Relaxed crystal structures

Pt2NiAl (P4/mmm), relaxed in r2SCAN:
{"group": "P4/mmm", "cell": {"a": 3.89, "c": 3.577}, "sites": [["Al", "1a", 0, 0, 0], ["Ni", "1c", 0.5, 0.5, 0], ["Pt", "2e", 0, 0.5, 0.5]]}

NiPt6Al (Fm-3m), relaxed in r2SCAN:
{"group": "Fm-3m", "cell": {"a": 7.754}, "sites": [["Ni", "4a", 0, 0, 0], ["Al", "4b", 0.5, 0.5, 0.5], ["Pt", "24d", 0, 0.25, 0.25]]}

CaNiPt4 (P-6m2), relaxed in r2SCAN:
{"group": "P-6m2", "cell": {"a": 5.335, "c": 4.231}, "sites": [["Ca", "1a", 0, 0, 0], ["Ni", "1c", "1/3", "2/3", 0], ["Pt", "1e", "2/3", "1/3", 0], ["Pt", "3k", 0.4968, 0.5032, 0.5]]}

CaNiPt4 (Cmmm), relaxed in r2SCAN:
{"group": "Cmmm", "cell": {"a": 5.412, "b": 8.794, "c": 4.325}, "sites": [["Ca", "2a", 0, 0, 0], ["Pt", "4i", 0, 0.3416, 0], ["Ni", "2c", 0.5, 0, 0.5], ["Pt", "4f", 0.25, 0.25, 0.5]]}

ScNiPt6 (Fm-3m), relaxed in r2SCAN:
{"group": "Fm-3m", "cell": {"a": 7.842}, "sites": [["Ni", "4a", 0, 0, 0], ["Sc", "4b", 0.5, 0.5, 0.5], ["Pt", "24d", 0, 0.25, 0.25]]}

CaNi7Pt56 (Fm-3m), relaxed in r2SCAN:
{"group": "Fm-3m", "cell": {"a": 15.664}, "sites": [["Ca", "4a", 0, 0, 0], ["Ni", "4b", 0.5, 0.5, 0.5], ["Ni", "24d", 0, 0.25, 0.25], ["Pt", "8c", 0.25, 0.25, 0.25], ["Pt", "24e", 0.2498, 0, 0], ["Pt", "48h", 0, 0.1279, 0.1279], ["Pt", "48i", 0.5, 0.1253, 0.1253], ["Pt", "96k", 0.1254, 0.1254, 0.2506]]}

LaNi7Pt56 (Fm-3m), relaxed in r2SCAN:
{"group": "Fm-3m", "cell": {"a": 15.709}, "sites": [["La", "4a", 0, 0, 0], ["Ni", "4b", 0.5, 0.5, 0.5], ["Ni", "24d", 0, 0.25, 0.25], ["Pt", "8c", 0.25, 0.25, 0.25], ["Pt", "24e", 0.2504, 0, 0], ["Pt", "48h", 0, 0.1301, 0.1301], ["Pt", "48i", 0.5, 0.1252, 0.1252], ["Pt", "96k", 0.1257, 0.1257, 0.2511]]}

CaNi5Pt42 (P-3m1), relaxed in r2SCAN:
{"group": "P-3m1", "cell": {"a": 5.552, "c": 27.093}, "sites": [["Ca", "1a", 0, 0, 0], ["Pt", "3e", 0.5, 0, 0], ["Pt", "2d", "1/3", "2/3", 0.0837], ["Pt", "6i", 0.83, 0.17, 0.0876], ["Ni", "2d", "2/3", "1/3", 0.172], ["Pt", "6i", 0.1673, 0.8327, 0.169], ["Pt", "2c", 0, 0, 0.2519], ["Pt", "6i", 0.4998, 0.5002, 0.2519], ["Ni", "2d", "1/3", "2/3", 0.335], ["Pt", "6i", 0.8334, 0.1666, 0.3346], ["Pt", "2d", "2/3", "1/3", 0.4172], ["Pt", "6i", 0.1666, 0.8334, 0.4174], ["Ni", "1b", 0, 0, 0.5], ["Pt", "3f", 0.5, 0, 0.5]]}

NiPt5GaAl (P4/mmm), relaxed in r2SCAN:
{"group": "P4/mmm", "cell": {"a": 3.894, "c": 7.517}, "sites": [["Al", "1a", 0, 0, 0], ["Pt", "1c", 0.5, 0.5, 0], ["Pt", "4i", 0, 0.5, 0.2619], ["Ga", "1b", 0, 0, 0.5], ["Ni", "1d", 0.5, 0.5, 0.5]]}

CaNi5Pt42 (C2/m), relaxed in r2SCAN:
{"group": "C2/m", "cell": {"a": 9.614, "b": 5.539, "c": 27.184, "beta": 90.25}, "sites": [["Ca", "2b", 0, 0.5, 0], ["Pt", "2a", 0, 0, 0], ["Pt", "4e", 0.25, 0.25, 0], ["Pt", "4i", 0.3312, 0, 0.0863], ["Pt", "4i", 0.8326, 0, 0.0847], ["Pt", "8j", 0.5848, 0.2506, 0.0883], ["Ni", "4i", 0.6647, 0, 0.167], ["Pt", "4i", 0.1641, 0, 0.1724], ["Pt", "8j", 0.9137, 0.2497, 0.1692], ["Pt", "4i", -0.0033, 0, 0.2529], ["Pt", "4i", 0.498, 0, 0.2518], ["Pt", "8j", 0.2477, 0.2513, 0.2524], ["Ni", "4i", 0.3317, 0, 0.3351], ["Pt", "4i", 0.8317, 0, 0.3347], ["Pt", "8j", 0.5815, 0.2496, 0.335], ["Pt", "4i", 0.6665, 0, 0.4172], ["Pt", "4i", 0.1658, 0, 0.4177], ["Pt", "8j", 0.9165, 0.2492, 0.4178], ["Ni", "2c", 0, 0, 0.5], ["Pt", "2d", 0, 0.5, 0.5], ["Pt", "4f", 0.25, 0.25, 0.5]]}

CaNi5Pt42 (P-6m2), relaxed in r2SCAN:
{"group": "P-6m2", "cell": {"a": 5.537, "c": 27.239}, "sites": [["Ca", "1a", 0, 0, 0], ["Pt", "3j", 0.5004, 0.4996, 0], ["Pt", "2h", "1/3", "2/3", 0.0844], ["Pt", "6n", 0.8308, 0.1692, 0.0878], ["Ni", "2i", "2/3", "1/3", 0.1718], ["Pt", "6n", 0.1673, 0.8327, 0.1693], ["Pt", "2g", 0, 0, 0.2517], ["Pt", "6n", 0.4991, 0.5009, 0.2524], ["Ni", "2h", "1/3", "2/3", 0.3345], ["Pt", "6n", 0.8334, 0.1666, 0.3344], ["Pt", "2i", "2/3", "1/3", 0.4167], ["Pt", "6n", 0.1673, 0.8327, 0.4165], ["Ni", "1b", 0, 0, 0.5], ["Pt", "3k", 0.5004, 0.4996, 0.5]]}
